Relaxed surfaces of TaCOs8 (Cmcm)

Miller indices refer to the conventional cell with roughly a = 27.6 Å, b = 4.7 Å, c = 4.3 Å. A slab's termination, or an adsorbate's site, needn't be the most stable one. Unless it was free, the lattice is the bulk crystal's, which may come from another functional.

A (100) slab (2 C, 16 Os and 2 Ta atoms), relaxed in r2SCAN with the first 6 atoms held:
20
Lattice="4.3503 0 0 0 4.7177 0 0 0 26.3438" pbc="T T F"
Os 1.088 1.579 12.098
Os 3.263 3.139 12.098
Os 3.263 0.787 13.428
Os 1.088 3.93 13.428
Os 1.088 1.572 14.833
Os 3.263 3.146 14.833
C 1.088 1.154 7.309
C 3.263 3.563 7.309
Ta 3.263 1.135 7.622
Ta 1.088 3.582 7.622
Os 1.088 1.539 9.375
Os 3.263 3.179 9.375
Os 3.263 0.804 10.704
Os 1.088 3.914 10.704
Os 3.263 0.774 16.19
Os 1.088 3.943 16.19
Os 1.088 1.649 17.559
Os 3.263 3.068 17.559
Os 3.263 0.649 18.807
Os 1.088 4.069 18.807

A (001) slab (6 C, 48 Os and 6 Ta atoms), relaxed in r2SCAN:
60
Lattice="4.7177 0 0 2.3588 13.3605 0 0 0 25.7759" pbc="T T F"
C 1.413 0 7.185
Ta 3.813 0 7.517
Os 1.544 1.923 7.509
Os 3.9 3.241 7.55
Os 1.566 4.641 7.543
Os 3.925 8.72 7.543
Os 6.258 10.119 7.55
Os 3.903 11.437 7.509
Os 3.921 5.98 7.552
Os 1.562 7.38 7.552
Ta 1.23 0 9.592
C 3.802 0 9.579
Os 3.146 1.918 9.621
Os 0.792 3.247 9.63
Os 3.141 4.633 9.616
Os 5.503 5.979 9.624
Os 3.145 7.381 9.624
Os 5.5 8.727 9.616
Os 3.151 10.113 9.63
Os 5.505 11.442 9.621
Ta 3.685 0 11.75
C 1.145 0 11.807
Os 1.551 1.912 11.801
Os 3.924 3.253 11.785
Os 1.579 4.645 11.788
Os 3.931 5.979 11.783
Os 1.572 7.381 11.783
Os 3.938 8.716 11.788
Os 6.283 10.108 11.785
Os 3.91 11.449 11.801
Ta 1.033 0 14.026
C 3.572 0 13.969
Os 3.167 1.912 13.974
Os 0.794 3.253 13.991
Os 3.139 4.645 13.987
Os 5.504 5.979 13.993
Os 3.146 7.381 13.993
Os 5.497 8.716 13.987
Os 3.153 10.108 13.991
Os 5.526 11.449 13.974
Os 3.926 3.247 16.146
Os 6.285 10.113 16.146
C 0.916 0 16.197
Ta 3.488 0 16.183
Os 1.572 1.918 16.155
Os 1.577 4.633 16.16
Os 3.932 5.979 16.152
Os 1.573 7.381 16.152
Os 3.936 8.727 16.16
Os 3.93 11.442 16.155
Os 0.818 3.241 18.226
Os 3.152 4.641 18.233
Os 5.514 5.98 18.224
Os 3.155 7.38 18.224
Os 5.511 8.72 18.233
Os 3.177 10.119 18.226
Ta 0.905 0 18.259
Os 3.174 1.923 18.267
Os 5.532 11.437 18.267
C 3.305 0 18.591

A (110) slab (6 C, 48 Os and 6 Ta atoms), relaxed in r2SCAN with the first 23 atoms held:
60
Lattice="4.3503 0 0 0 13.5672 0 0 0 28.5326" pbc="T T F"
Os 1.088 4.852 11.791
C 1.088 0.192 12.131
Ta 3.263 0.186 12.096
Os 1.088 2.158 12.244
Os 3.263 10.495 12.395
Os 3.263 7.817 12.859
Os 1.088 11.95 12.911
Os 3.263 5.123 13.328
Os 1.088 9.264 13.407
Os 3.263 2.437 13.824
Os 1.088 6.57 13.876
Os 1.088 3.893 14.34
Os 3.263 12.229 14.491
Ta 1.088 0.635 14.639
C 3.263 0.628 14.604
Os 3.263 9.536 14.944
Os 3.263 6.844 15.426
Os 1.088 11.039 15.474
Os 3.263 4.169 15.907
Os 1.088 8.364 15.954
Os 1.088 5.672 16.437
Ta 3.263 1.006 16.742
C 1.088 1.012 16.777
C 1.088 12.865 7.345
Os 1.088 1.201 7.726
Ta 3.263 12.901 7.767
Os 3.263 9.64 7.893
Os 1.088 11.09 8.215
Os 3.263 7.02 8.316
Os 1.088 8.368 8.738
Os 3.263 4.352 8.77
Os 3.263 1.687 9.103
Os 1.088 5.698 9.207
Os 1.088 2.994 9.686
Os 3.263 11.363 9.854
Ta 1.088 13.34 9.976
C 3.263 13.403 9.994
Os 3.263 8.709 10.287
Os 3.263 5.998 10.756
Os 1.088 10.21 10.831
Os 3.263 3.352 11.251
Os 1.088 7.519 11.279
Os 1.088 3.001 16.894
Os 3.263 11.324 17.045
Os 3.263 8.651 17.514
Os 1.088 12.743 17.546
Os 3.263 5.958 18.002
Os 1.088 10.09 18.057
Os 1.088 7.398 18.525
Os 3.263 3.306 18.587
Ta 1.088 1.422 19.05
Os 1.088 4.678 18.975
Os 3.263 13.079 19.185
C 3.263 1.455 19.297
Os 3.263 10.371 19.622
Os 1.088 11.791 19.974
Os 3.263 7.757 20.073
Os 3.263 5.194 20.494
Os 1.088 9.166 20.471
Os 1.088 6.473 20.931

A (010) slab (10 C, 80 Os and 10 Ta atoms), relaxed in r2SCAN:
100
Lattice="4.3503 0 0 0 26.7211 0 0 0 25.1336" pbc="T T F"
C 3.263 0 7.438
Os 3.263 1.931 7.628
Os 3.263 4.603 7.594
Os 3.263 7.352 7.57
Os 3.263 10.023 7.595
Os 3.263 16.698 7.595
Os 3.263 19.369 7.57
Os 3.263 22.118 7.594
Os 3.263 24.79 7.628
C 1.088 13.361 7.731
Ta 1.088 0 7.904
Ta 3.263 13.361 7.986
Os 1.088 5.889 8.232
Os 1.088 8.627 8.201
Os 1.088 11.419 8.153
Os 1.088 15.302 8.153
Os 1.088 18.094 8.201
Os 1.088 20.832 8.232
Os 1.088 3.096 8.256
Os 1.088 23.625 8.256
Os 3.263 5.941 9.819
Os 3.263 8.691 9.79
Os 3.263 11.385 9.814
Os 3.263 15.336 9.814
Os 3.263 18.03 9.79
Os 3.263 20.78 9.819
C 1.088 0 9.945
Os 3.263 3.217 9.869
Os 3.263 23.504 9.869
Ta 3.263 0 9.975
Ta 1.088 13.361 10.235
C 3.263 13.361 10.271
Os 1.088 4.618 10.593
Os 1.088 7.356 10.57
Os 1.088 10.086 10.558
Os 1.088 16.635 10.558
Os 1.088 19.365 10.57
Os 1.088 22.103 10.593
Os 1.088 1.897 10.678
Os 1.088 24.824 10.678
Os 3.263 4.654 12.192
Os 3.263 7.373 12.174
Os 3.263 10.087 12.155
Os 3.263 16.634 12.155
Os 3.263 19.348 12.174
Os 3.263 22.067 12.192
Os 3.263 1.898 12.255
Os 3.263 24.823 12.255
Ta 3.263 13.361 12.414
C 1.088 13.361 12.478
Ta 1.088 0 12.72
C 3.263 0 12.655
Os 1.088 8.706 12.942
Os 1.088 11.462 12.879
Os 1.088 15.259 12.879
Os 1.088 18.015 12.942
Os 1.088 3.274 12.979
Os 1.088 5.987 12.96
Os 1.088 20.734 12.96
Os 1.088 23.447 12.979
Os 3.263 8.742 14.541
Os 3.263 11.463 14.456
Os 3.263 15.258 14.456
Os 3.263 17.979 14.541
Os 3.263 3.275 14.576
Os 3.263 6.005 14.564
Os 3.263 20.717 14.564
Os 3.263 23.446 14.576
C 1.088 0 14.863
Ta 3.263 0 14.899
Ta 1.088 13.361 15.158
C 3.263 13.361 15.189
Os 1.088 1.975 15.319
Os 1.088 4.669 15.344
Os 1.088 7.42 15.315
Os 1.088 10.144 15.264
Os 1.088 16.577 15.264
Os 1.088 19.301 15.315
Os 1.088 22.052 15.344
Os 1.088 24.746 15.319
Os 3.263 4.734 16.933
Os 3.263 7.472 16.902
Os 3.263 10.265 16.878
Os 3.263 16.456 16.878
Os 3.263 19.249 16.902
Os 3.263 21.987 16.933
Os 3.263 1.942 16.98
Os 3.263 24.779 16.98
Ta 1.088 0 17.147
Ta 3.263 13.361 17.229
C 3.263 0 17.402
Os 1.088 3.337 17.538
Os 1.088 8.758 17.54
Os 1.088 11.43 17.506
Os 1.088 15.291 17.506
Os 1.088 17.964 17.54
Os 1.088 23.384 17.538
Os 1.088 6.008 17.564
Os 1.088 20.713 17.564
C 1.088 13.361 17.695
